Relaxed structures from a DFT study of these cases:
- the reaction HexSH → C6H13* + S* + H* (in which further bonds part too; HexSH = hexanethiol) on bare Mo(110)
- the reaction HexSH → C6H13S* + H* (by S-H scission; HexSH = hexanethiol) on bare Mo(110)
- hexanethiol adsorbed on bare Mo(110)

They can include metastable forms and reference structures, such as a clean host or a free molecule. Learned potentials proposed many of the starting structures, and made any amorphous part.

A slab (C6H14Mo64S), relaxed in r2SCAN+rVV10 with the first 32 atoms held:
85
Lattice="10.8912 0 0 -3.6304 10.2683 0 0 0 30" pbc="T T F"
Mo 0.908 1.284 6
Mo 3.63 1.284 6
Mo 6.353 1.284 6
Mo 9.076 1.284 6
Mo 0 3.851 6
Mo 2.723 3.851 6
Mo 5.446 3.851 6
Mo 8.168 3.851 6
Mo -0.908 6.418 6
Mo 1.815 6.418 6
Mo 4.538 6.418 6
Mo 7.261 6.418 6
Mo -1.815 8.985 6
Mo 0.908 8.985 6
Mo 3.63 8.985 6
Mo 6.353 8.985 6
Mo 0 0 8.223
Mo 2.723 0 8.223
Mo 5.446 0 8.223
Mo 8.168 0 8.223
Mo -0.908 2.567 8.223
Mo 1.815 2.567 8.223
Mo 4.538 2.567 8.223
Mo 7.261 2.567 8.223
Mo -1.815 5.134 8.223
Mo 0.908 5.134 8.223
Mo 3.63 5.134 8.223
Mo 6.353 5.134 8.223
Mo -2.723 7.701 8.223
Mo 0 7.701 8.223
Mo 2.723 7.701 8.223
Mo 5.446 7.701 8.223
Mo 2.725 3.833 10.442
Mo -0.913 6.419 10.448
Mo 7.264 6.414 10.445
Mo 3.629 9.004 10.443
Mo 0.907 1.281 10.458
Mo 3.632 1.283 10.451
Mo 6.354 1.285 10.453
Mo 9.078 1.285 10.46
Mo 8.17 3.848 10.451
Mo 0 3.853 10.458
Mo 5.441 3.852 10.451
Mo 1.823 6.413 10.465
Mo 4.527 6.422 10.463
Mo -1.817 8.985 10.453
Mo 0.915 8.983 10.457
Mo 6.355 8.981 10.457
Mo 8.162 0.006 12.584
Mo 10.888 0.002 12.593
Mo -0.899 2.559 12.591
Mo 1.819 2.559 12.586
Mo 4.533 2.571 12.588
Mo 7.257 2.569 12.592
Mo 0.884 5.125 12.554
Mo 6.376 5.138 12.583
Mo 9.068 5.141 12.589
Mo -2.715 7.7 12.595
Mo -0.028 7.704 12.592
Mo 5.47 7.71 12.558
Mo -0.908 10.265 12.59
Mo 1.815 10.26 12.594
Mo 3.681 5.104 12.653
Mo 2.676 7.726 12.659
S 3.165 6.412 14.642
H 7.008 2.884 15.281
H 9.169 4.222 15.47
H 2.141 6.089 15.482
H 5.29 7.017 15.489
H 6.821 5.299 15.587
H 4.662 4.065 15.756
H 9.367 2.547 15.985
C 4.337 6.847 15.999
C 7.349 3.326 16.234
C 8.859 3.486 16.223
H 3.979 7.8 16.392
C 6.62 4.645 16.451
C 5.12 4.48 16.663
H 7.053 2.607 17.007
C 4.41 5.77 17.069
H 9.224 3.837 17.192
H 7.055 5.157 17.32
H 3.393 5.546 17.411
H 4.956 3.739 17.452
H 4.924 6.208 17.933

A slab (C6H14Mo64S), relaxed in r2SCAN+rVV10 with the first 32 atoms held:
85
Lattice="10.8912 0 0 -3.6304 10.2683 0 0 0 30" pbc="T T F"
Mo 0.908 1.284 6
Mo 3.63 1.284 6
Mo 6.353 1.284 6
Mo 9.076 1.284 6
Mo 0 3.851 6
Mo 2.723 3.851 6
Mo 5.446 3.851 6
Mo 8.168 3.851 6
Mo -0.908 6.418 6
Mo 1.815 6.418 6
Mo 4.538 6.418 6
Mo 7.261 6.418 6
Mo -1.815 8.985 6
Mo 0.908 8.985 6
Mo 3.63 8.985 6
Mo 6.353 8.985 6
Mo 0 0 8.223
Mo 2.723 0 8.223
Mo 5.446 0 8.223
Mo 8.168 0 8.223
Mo -0.908 2.567 8.223
Mo 1.815 2.567 8.223
Mo 4.538 2.567 8.223
Mo 7.261 2.567 8.223
Mo -1.815 5.134 8.223
Mo 0.908 5.134 8.223
Mo 3.63 5.134 8.223
Mo 6.353 5.134 8.223
Mo -2.723 7.701 8.223
Mo 0 7.701 8.223
Mo 2.723 7.701 8.223
Mo 5.446 7.701 8.223
Mo 6.356 1.283 10.445
Mo 2.705 3.844 10.446
Mo -0.904 6.416 10.45
Mo 7.28 6.42 10.443
Mo 3.624 8.99 10.443
Mo 0.906 1.279 10.462
Mo 3.635 1.283 10.459
Mo 9.077 1.283 10.452
Mo -0.002 3.85 10.452
Mo 5.438 3.857 10.467
Mo 8.165 3.855 10.452
Mo 1.818 6.412 10.455
Mo 4.546 6.41 10.466
Mo -1.813 8.985 10.458
Mo 0.906 8.987 10.451
Mo 6.35 8.987 10.456
Mo 5.444 7.727 12.547
Mo 2.72 0.001 12.591
Mo 8.157 0.009 12.586
Mo 4.54 2.541 12.562
Mo 7.27 2.544 12.591
Mo 1.812 2.57 12.587
Mo 9.98 2.569 12.589
Mo 0.914 5.136 12.594
Mo 9.074 5.135 12.593
Mo -2.707 7.694 12.581
Mo 0.003 7.703 12.592
Mo 2.704 7.727 12.584
Mo -3.623 10.265 12.591
Mo 1.821 10.262 12.598
Mo 6.401 5.096 12.658
Mo 3.592 5.177 12.66
S 5.014 5.256 14.644
H 4.883 7.535 15.19
H 5.081 4.274 15.588
H 7.238 6.759 15.738
H 0.409 1.527 15.783
C 5.105 6.665 15.823
H 7.392 9.256 15.764
H 9.563 1.719 15.991
H 5.666 9.453 15.973
C -0.387 1.579 16.533
H 4.274 6.548 16.525
C 6.454 6.771 16.505
C 6.604 9.33 16.528
H -0.214 2.468 17.141
H 6.613 5.888 17.133
C 6.583 8.043 17.347
C 10.469 0.309 17.372
H 0.52 0.199 17.92
H 7.511 7.976 17.923
H 9.681 0.385 18.13
H 5.77 8.086 18.082

A slab (C6H14Mo64S), relaxed in r2SCAN+rVV10 with the first 32 atoms held:
85
Lattice="10.8912 0 0 -3.6304 10.2683 0 0 0 30" pbc="T T F"
Mo 0.908 1.284 6
Mo 3.63 1.284 6
Mo 6.353 1.284 6
Mo 9.076 1.284 6
Mo 0 3.851 6
Mo 2.723 3.851 6
Mo 5.446 3.851 6
Mo 8.168 3.851 6
Mo -0.908 6.418 6
Mo 1.815 6.418 6
Mo 4.538 6.418 6
Mo 7.261 6.418 6
Mo -1.815 8.985 6
Mo 0.908 8.985 6
Mo 3.63 8.985 6
Mo 6.353 8.985 6
Mo 0 0 8.223
Mo 2.723 0 8.223
Mo 5.446 0 8.223
Mo 8.168 0 8.223
Mo -0.908 2.567 8.223
Mo 1.815 2.567 8.223
Mo 4.538 2.567 8.223
Mo 7.261 2.567 8.223
Mo -1.815 5.134 8.223
Mo 0.908 5.134 8.223
Mo 3.63 5.134 8.223
Mo 6.353 5.134 8.223
Mo -2.723 7.701 8.223
Mo 0 7.701 8.223
Mo 2.723 7.701 8.223
Mo 5.446 7.701 8.223
Mo 3.633 1.281 10.443
Mo -0.024 3.831 10.423
Mo 1.819 6.416 10.45
Mo 7.266 6.415 10.444
Mo 3.642 9.015 10.416
Mo 0.911 1.277 10.459
Mo 6.352 1.284 10.452
Mo 9.077 1.284 10.458
Mo 2.711 3.856 10.465
Mo 5.437 3.856 10.458
Mo 8.166 3.852 10.453
Mo -0.902 6.412 10.464
Mo 4.531 6.425 10.464
Mo -1.805 8.977 10.458
Mo 0.91 8.984 10.459
Mo 6.357 8.982 10.46
Mo 0.007 0.003 12.582
Mo 5.442 0.007 12.587
Mo 8.173 0.001 12.594
Mo -0.902 2.566 12.582
Mo 1.809 2.565 12.577
Mo 4.538 2.565 12.613
Mo 7.283 2.555 12.58
Mo 0.871 5.113 12.612
Mo 6.358 5.128 12.612
Mo 9.067 5.13 12.598
Mo -2.713 7.681 12.59
Mo -0.049 7.735 12.633
Mo 2.713 7.742 12.577
Mo 5.451 7.701 12.576
Mo -0.887 10.266 12.593
Mo 3.656 5.115 12.682
H 4.938 4.214 13.77
S 2.192 6.191 14.343
H 4.698 10.151 14.981
H 4.702 7.65 15.052
H 6.352 1.197 15.844
H 2.773 8.913 15.926
H 7.862 2.094 16.012
C 4.531 7.679 16.142
C 4.467 10.206 16.068
H 4.49 5.528 16.185
C 2.442 6.155 16.173
C 7.319 1.209 16.354
H 2.071 5.179 16.487
C 3.732 8.934 16.46
H 5.452 10.238 16.548
C 3.895 6.36 16.575
H 1.781 6.93 16.565
H 5.527 7.747 16.59
H 7.134 1.318 17.426
H 3.493 8.967 17.532
H 3.926 6.283 17.669

A slab (C6H14Mo64S), relaxed in r2SCAN+rVV10 with the first 32 atoms held:
85
Lattice="10.8912 0 0 -3.6304 10.2683 0 0 0 30" pbc="T T F"
Mo 0.908 1.284 6
Mo 3.63 1.284 6
Mo 6.353 1.284 6
Mo 9.076 1.284 6
Mo 0 3.851 6
Mo 2.723 3.851 6
Mo 5.446 3.851 6
Mo 8.168 3.851 6
Mo -0.908 6.418 6
Mo 1.815 6.418 6
Mo 4.538 6.418 6
Mo 7.261 6.418 6
Mo -1.815 8.985 6
Mo 0.908 8.985 6
Mo 3.63 8.985 6
Mo 6.353 8.985 6
Mo 0 0 8.223
Mo 2.723 0 8.223
Mo 5.446 0 8.223
Mo 8.168 0 8.223
Mo -0.908 2.567 8.223
Mo 1.815 2.567 8.223
Mo 4.538 2.567 8.223
Mo 7.261 2.567 8.223
Mo -1.815 5.134 8.223
Mo 0.908 5.134 8.223
Mo 3.63 5.134 8.223
Mo 6.353 5.134 8.223
Mo -2.723 7.701 8.223
Mo 0 7.701 8.223
Mo 2.723 7.701 8.223
Mo 5.446 7.701 8.223
Mo 3.633 1.267 10.444
Mo -0.002 3.857 10.449
Mo 8.173 3.85 10.449
Mo 4.541 6.434 10.438
Mo 0.904 1.286 10.455
Mo 6.345 1.283 10.459
Mo 9.079 1.285 10.456
Mo 2.734 3.846 10.461
Mo 5.438 3.853 10.465
Mo -0.907 6.421 10.455
Mo 1.819 6.415 10.455
Mo 7.261 6.415 10.457
Mo -1.815 8.983 10.457
Mo 0.905 8.982 10.45
Mo 3.629 8.983 10.453
Mo 6.355 8.987 10.458
Mo 1.79 2.549 12.548
Mo 5.445 0.01 12.589
Mo 8.173 0.002 12.593
Mo 7.284 2.565 12.596
Mo 9.972 2.564 12.597
Mo 0.88 5.132 12.59
Mo 6.377 5.143 12.562
Mo 9.072 5.124 12.588
Mo 3.594 5.151 12.64
Mo -0.009 7.703 12.61
Mo 2.736 7.7 12.572
Mo 5.445 7.707 12.589
Mo 8.156 7.705 12.586
Mo -0.902 10.263 12.579
Mo 7.259 10.264 12.596
Mo 4.588 2.541 12.669
S 3.987 3.821 14.653
H -0.393 7.322 15.097
H 0.759 5.088 15.234
H 1.912 2.874 15.268
H 2.219 6.07 15.311
H 1.081 8.238 15.436
H 4.935 4.14 15.581
C 2.704 3.32 15.883
C 1.478 5.555 15.934
C 0.226 7.745 15.915
H -0.936 9.569 16
H 3.163 2.526 16.475
C 2.166 4.458 16.735
C -0.602 8.771 16.67
C 0.734 6.588 16.769
H -1.492 8.315 17.109
H 2.972 4.889 17.339
H -0.107 6.112 17.289
H 1.456 4.014 17.444
H 1.4 6.981 17.547
H -0.021 9.225 17.476

A slab (C6H14Mo64S), relaxed in r2SCAN+rVV10 with the first 32 atoms held:
85
Lattice="10.8912 0 0 -3.6304 10.2683 0 0 0 30" pbc="T T F"
Mo 0.908 1.284 6
Mo 3.63 1.284 6
Mo 6.353 1.284 6
Mo 9.076 1.284 6
Mo 0 3.851 6
Mo 2.723 3.851 6
Mo 5.446 3.851 6
Mo 8.168 3.851 6
Mo -0.908 6.418 6
Mo 1.815 6.418 6
Mo 4.538 6.418 6
Mo 7.261 6.418 6
Mo -1.815 8.985 6
Mo 0.908 8.985 6
Mo 3.63 8.985 6
Mo 6.353 8.985 6
Mo 0 0 8.223
Mo 2.723 0 8.223
Mo 5.446 0 8.223
Mo 8.168 0 8.223
Mo -0.908 2.567 8.223
Mo 1.815 2.567 8.223
Mo 4.538 2.567 8.223
Mo 7.261 2.567 8.223
Mo -1.815 5.134 8.223
Mo 0.908 5.134 8.223
Mo 3.63 5.134 8.223
Mo 6.353 5.134 8.223
Mo -2.723 7.701 8.223
Mo 0 7.701 8.223
Mo 2.723 7.701 8.223
Mo 5.446 7.701 8.223
Mo 6.352 1.281 10.446
Mo 2.718 3.825 10.425
Mo -0.901 6.421 10.443
Mo -1.804 8.99 10.445
Mo 0.909 8.986 10.444
Mo 6.373 8.993 10.431
Mo 0.906 1.282 10.456
Mo 3.632 1.283 10.451
Mo 9.074 1.282 10.457
Mo 5.439 3.85 10.462
Mo 8.168 3.848 10.45
Mo -0.001 3.851 10.457
Mo 1.823 6.409 10.464
Mo 4.532 6.425 10.469
Mo 7.259 6.425 10.461
Mo 3.64 8.985 10.462
Mo 5.446 0.014 12.602
Mo 8.173 0.006 12.58
Mo -0.896 2.556 12.592
Mo 1.825 2.562 12.58
Mo 4.544 2.594 12.579
Mo 7.269 2.569 12.597
Mo -1.789 5.111 12.594
Mo 0.904 5.127 12.579
Mo 3.641 5.111 12.637
Mo 6.439 5.068 12.609
Mo -2.707 7.686 12.599
Mo -0.013 7.686 12.592
Mo 2.629 7.761 12.632
Mo -0.922 10.253 12.574
Mo 7.244 10.262 12.58
Mo 5.452 7.698 12.671
H 6.817 6.81 13.689
S 3.962 6.772 14.36
H 5.162 0.435 15.024
H 3.723 9.579 15.249
H -0.603 9.524 15.643
H 2.897 1.004 15.864
H 1.654 8.4 15.944
C 4.912 0.226 16.087
C 3.405 0.106 16.224
C 3.907 6.842 16.203
C 3.539 9.386 16.317
H 4.556 6.027 16.528
H 2.876 6.599 16.463
H 5.414 8.338 16.475
C 2.037 9.25 16.523
H 5.282 1.104 16.628
H 7.537 0.003 16.846
C 4.367 8.181 16.754
H -0.516 10.216 17.266
H 1.817 9.036 17.578
H 4.343 8.092 17.847

A slab (C6H14Mo64S), relaxed in r2SCAN+rVV10 with the first 32 atoms held:
85
Lattice="10.8912 0 0 -3.6304 10.2683 0 0 0 30" pbc="T T F"
Mo 0.908 1.284 6
Mo 3.63 1.284 6
Mo 6.353 1.284 6
Mo 9.076 1.284 6
Mo 0 3.851 6
Mo 2.723 3.851 6
Mo 5.446 3.851 6
Mo 8.168 3.851 6
Mo -0.908 6.418 6
Mo 1.815 6.418 6
Mo 4.538 6.418 6
Mo 7.261 6.418 6
Mo -1.815 8.985 6
Mo 0.908 8.985 6
Mo 3.63 8.985 6
Mo 6.353 8.985 6
Mo 0 0 8.223
Mo 2.723 0 8.223
Mo 5.446 0 8.223
Mo 8.168 0 8.223
Mo -0.908 2.567 8.223
Mo 1.815 2.567 8.223
Mo 4.538 2.567 8.223
Mo 7.261 2.567 8.223
Mo -1.815 5.134 8.223
Mo 0.908 5.134 8.223
Mo 3.63 5.134 8.223
Mo 6.353 5.134 8.223
Mo -2.723 7.701 8.223
Mo 0 7.701 8.223
Mo 2.723 7.701 8.223
Mo 5.446 7.701 8.223
Mo 0.905 1.286 10.443
Mo 8.158 3.82 10.418
Mo 4.533 6.421 10.444
Mo 0.931 9.003 10.425
Mo 3.628 1.289 10.458
Mo 6.353 1.282 10.458
Mo 9.077 1.284 10.451
Mo -0.002 3.851 10.459
Mo 2.715 3.858 10.457
Mo 5.442 3.853 10.46
Mo -0.912 6.42 10.452
Mo 1.81 6.424 10.464
Mo 7.268 6.409 10.463
Mo -1.803 8.98 10.464
Mo 3.633 8.983 10.452
Mo 6.361 8.98 10.456
Mo 2.727 0.003 12.577
Mo 5.441 0 12.582
Mo 8.146 0.01 12.579
Mo 10.889 0.003 12.614
Mo -0.903 2.56 12.587
Mo 1.797 2.568 12.594
Mo 4.53 2.563 12.582
Mo 7.256 2.565 12.595
Mo -1.801 5.095 12.579
Mo 0.963 5.097 12.631
Mo 6.347 5.134 12.576
Mo 3.619 5.153 12.591
Mo 0.035 7.719 12.617
Mo 2.73 7.705 12.598
Mo 5.439 7.707 12.611
Mo 8.139 7.723 12.678
H 6.856 8.623 13.768
S -1.307 6.654 14.35
H 7.123 2.678 14.949
H 7.08 5.17 15.001
H 9.058 1.385 15.931
H 7.546 0.479 16.013
C 7.294 2.633 16.048
H 8.985 3.938 15.976
C 7.209 5.159 16.099
H 7.229 7.31 16.113
C -1.609 6.706 16.172
C 8.063 1.369 16.383
H 6.285 2.6 16.473
C 8.002 3.913 16.464
H 6.196 5.09 16.509
C 7.82 6.489 16.532
H -1.26 7.69 16.485
H -0.95 5.944 16.593
H 8.185 1.264 17.465
H 8.189 3.892 17.546
H 7.753 6.58 17.624

A slab (C6H14Mo64S), relaxed in r2SCAN+rVV10 with the first 32 atoms held:
85
Lattice="10.8912 0 0 -3.6304 10.2683 0 0 0 30" pbc="T T F"
Mo 0.908 1.284 6
Mo 3.63 1.284 6
Mo 6.353 1.284 6
Mo 9.076 1.284 6
Mo 0 3.851 6
Mo 2.723 3.851 6
Mo 5.446 3.851 6
Mo 8.168 3.851 6
Mo -0.908 6.418 6
Mo 1.815 6.418 6
Mo 4.538 6.418 6
Mo 7.261 6.418 6
Mo -1.815 8.985 6
Mo 0.908 8.985 6
Mo 3.63 8.985 6
Mo 6.353 8.985 6
Mo 0 0 8.223
Mo 2.723 0 8.223
Mo 5.446 0 8.223
Mo 8.168 0 8.223
Mo -0.908 2.567 8.223
Mo 1.815 2.567 8.223
Mo 4.538 2.567 8.223
Mo 7.261 2.567 8.223
Mo -1.815 5.134 8.223
Mo 0.908 5.134 8.223
Mo 3.63 5.134 8.223
Mo 6.353 5.134 8.223
Mo -2.723 7.701 8.223
Mo 0 7.701 8.223
Mo 2.723 7.701 8.223
Mo 5.446 7.701 8.223
Mo 0.906 1.263 10.429
Mo 9.086 1.278 10.443
Mo -0.913 6.419 10.448
Mo 4.555 6.431 10.432
Mo 3.633 8.982 10.446
Mo 3.612 1.278 10.452
Mo 6.341 1.294 10.459
Mo 0.009 3.834 10.455
Mo 2.727 3.847 10.484
Mo 5.435 3.86 10.473
Mo 8.166 3.853 10.459
Mo 1.82 6.412 10.456
Mo 7.256 6.427 10.454
Mo -1.82 8.988 10.457
Mo 0.907 8.986 10.45
Mo 6.355 8.987 10.454
Mo 2.706 0.017 12.581
Mo 1.825 2.543 12.629
Mo 7.33 2.519 12.59
Mo 9.972 2.567 12.582
Mo -1.795 5.113 12.576
Mo 0.823 5.187 12.641
Mo 3.607 5.192 12.641
Mo 0.006 7.7 12.578
Mo 2.713 7.706 12.583
Mo 5.406 7.694 12.583
Mo 8.143 7.693 12.613
Mo -3.625 10.267 12.581
Mo 1.825 10.263 12.577
Mo 4.549 10.255 12.583
Mo 4.62 2.519 12.698
Mo 6.27 5.146 12.655
H 7.808 6.025 13.695
C 6.074 3.247 14.392
S 2.179 4.225 14.364
H 4.025 2.313 14.614
H 7.07 2.826 14.704
H 6.122 4.318 14.712
H 6.016 0.654 15.055
C 4.984 2.534 15.199
H 3.52 0.271 15.33
H 1.623 8.765 15.737
C 5.398 1.193 15.797
H -0.806 8.205 15.803
H 4.575 3.209 15.956
C 4.216 0.315 16.186
C 0.988 9.159 16.543
H 6.06 1.363 16.655
C -0.214 8.244 16.724
H 3.651 0.772 17.007
H 0.088 7.223 16.964
H 1.608 9.163 17.447
H -0.872 8.601 17.521

A slab (C6H14Mo64S), relaxed in r2SCAN+rVV10 with the first 32 atoms held:
85
Lattice="10.8912 0 0 -3.6304 10.2683 0 0 0 30" pbc="T T F"
Mo 0.908 1.284 6
Mo 3.63 1.284 6
Mo 6.353 1.284 6
Mo 9.076 1.284 6
Mo 0 3.851 6
Mo 2.723 3.851 6
Mo 5.446 3.851 6
Mo 8.168 3.851 6
Mo -0.908 6.418 6
Mo 1.815 6.418 6
Mo 4.538 6.418 6
Mo 7.261 6.418 6
Mo -1.815 8.985 6
Mo 0.908 8.985 6
Mo 3.63 8.985 6
Mo 6.353 8.985 6
Mo 0 0 8.223
Mo 2.723 0 8.223
Mo 5.446 0 8.223
Mo 8.168 0 8.223
Mo -0.908 2.567 8.223
Mo 1.815 2.567 8.223
Mo 4.538 2.567 8.223
Mo 7.261 2.567 8.223
Mo -1.815 5.134 8.223
Mo 0.908 5.134 8.223
Mo 3.63 5.134 8.223
Mo 6.353 5.134 8.223
Mo -2.723 7.701 8.223
Mo 0 7.701 8.223
Mo 2.723 7.701 8.223
Mo 5.446 7.701 8.223
Mo 3.634 1.267 10.445
Mo 8.172 3.847 10.447
Mo -0.003 3.856 10.447
Mo 4.54 6.436 10.437
Mo 0.905 1.285 10.457
Mo 6.345 1.286 10.458
Mo 9.078 1.283 10.455
Mo 2.733 3.845 10.461
Mo 5.438 3.852 10.464
Mo -0.908 6.419 10.453
Mo 1.82 6.417 10.451
Mo 7.263 6.414 10.459
Mo -1.816 8.984 10.459
Mo 0.908 8.985 10.45
Mo 3.629 8.985 10.451
Mo 6.355 8.985 10.46
Mo 1.788 2.547 12.548
Mo 5.445 0.005 12.592
Mo 8.17 0.003 12.591
Mo 7.284 2.566 12.593
Mo 9.972 2.568 12.596
Mo -1.811 5.127 12.595
Mo 0.881 5.133 12.592
Mo 6.385 5.144 12.558
Mo 3.587 5.157 12.631
Mo -2.725 7.706 12.594
Mo -0.001 7.698 12.588
Mo 2.726 7.699 12.585
Mo 5.444 7.708 12.582
Mo -3.63 10.265 12.594
Mo -0.9 10.258 12.588
Mo 4.58 2.544 12.67
S 4.034 3.888 14.649
H 1.196 4.865 15.166
H 5.016 4.297 15.5
H 2.227 2.698 15.639
H 3.136 6.371 15.648
H 0.751 7.198 15.583
H 2.652 8.774 15.723
H 0.319 9.702 15.756
C 2.74 3.611 15.954
C 1.776 4.773 16.102
C 2.403 6.119 16.427
C 1.371 7.239 16.493
C 1.998 8.622 16.593
C 0.962 9.737 16.642
H 5.066 0.453 16.665
H 3.298 3.407 16.87
H 1.04 4.495 16.866
H 0.685 7.072 17.333
H 2.96 6.062 17.371
H 2.648 8.672 17.474
H 0.32 9.644 17.522
